Relaxed structures: amorphous Si89La11 oxide

A learned potential made each cell by melting and quenching, and DFT then relaxed it at 0 K.

A cell of the glass, with its volume free (La4O68Si31), relaxed in r2SCAN+rVV10:
103
Lattice="11.5134 0 0 0 11.5134 0 0 0 11.5134" pbc="T T T"
La 2.289 2.739 0.077
Si 10.16 3.608 0.057
O 0.192 3.621 0.212
Si 7.67 5.162 0.156
O 0.085 6.523 0.181
O 9.241 4.9 0.474
O 5.412 10.385 0.634
Si 8.82 9.433 0.652
O 2.955 4.88 0.85
O 9.595 2.242 0.88
O 6.734 5.24 1.449
O 9.902 10.314 1.502
O 2.221 1.081 1.58
O 7.849 8.574 1.59
Si 0.315 6.744 1.733
O 0.978 10.195 1.948
O 1.871 6.96 2.124
Si 2.998 5.778 2.163
O 4.478 6.489 2.224
Si 5.096 10.646 2.213
O 10.982 8.035 2.258
Si 11.085 9.627 2.433
Si 2.103 11.282 2.444
Si 9.5 2.225 2.519
O 3.533 10.523 2.545
O 11.255 5.467 2.55
O 5.701 0.563 2.736
Si 5.895 5.87 2.68
O 8.178 1.404 2.921
O 9.246 3.765 2.974
Si 7.122 8.539 3.038
O 10.893 1.635 3.125
O 5.834 9.479 3.05
O 6.76 7.031 3.385
Si 10.223 4.876 3.613
O 2.737 4.992 3.573
Si 6.801 1.183 3.755
O 5.663 4.746 3.769
O 1.496 0.134 3.937
O 10.695 9.907 4.012
O 8.158 9.058 4.142
Si 0.626 1.484 4.188
O 1.696 2.681 4.165
O 9.446 6.092 4.352
O 6.322 2.466 4.605
Si 2.536 3.931 4.765
O 10.985 4.048 4.77
O 7.175 0.106 4.902
Si 9.456 9.418 4.954
Si 5.54 3.811 5.057
O 3.986 3.46 5.298
O 11.468 1.223 5.645
Si 9.624 6.577 5.898
O 9.947 8.177 5.881
O 1.673 4.535 6.02
O 9.239 10.606 6.036
Si 8.141 0.305 6.173
O 8.947 1.729 6.173
Si 0.076 4.471 6.225
O 6.19 4.589 6.331
O 10.921 5.897 6.585
O 8.259 6.211 6.649
Si 10.481 1.835 6.797
La 0.349 10.266 6.948
O 11 3.316 7.2
Si 7.151 5.313 7.401
O 7.25 0.079 7.49
O 1.711 0.24 7.717
O 1.739 8.872 7.828
O 10.482 0.827 8.026
O 3.855 4.033 8.219
O 7.909 4.121 8.218
O 5.522 1.976 8.336
O 6.424 6.372 8.468
Si 6.588 0.86 8.733
O 8.456 8.043 8.84
O 10.441 9.847 9.008
Si 4.273 2.763 9.081
Si 2.18 0.295 9.238
O 3.843 7.882 9.226
Si 2.564 8.84 9.226
O 10.875 7.162 9.285
O 3.177 1.575 9.419
O 7.848 1.657 9.434
Si 7.132 7.439 9.539
Si 9.902 8.421 9.515
Si 8.133 3.26 9.556
O 1.564 5.637 9.657
O 2.883 10.404 9.686
La 3.801 5.686 9.831
O 5.983 11.297 9.753
O 9.7 3.208 10.024
La 10.283 0.443 10.213
Si 0.684 6.838 10.213
O 6.31 8.695 10.181
O 0.968 0.692 10.285
O 1.516 8.237 10.374
O 4.463 3.333 10.584
O 7.234 3.903 10.732
O 7.473 6.517 10.824
Si 6.34 10.178 10.843
O 9.623 8.531 11.131
O 7.919 10.499 11.299
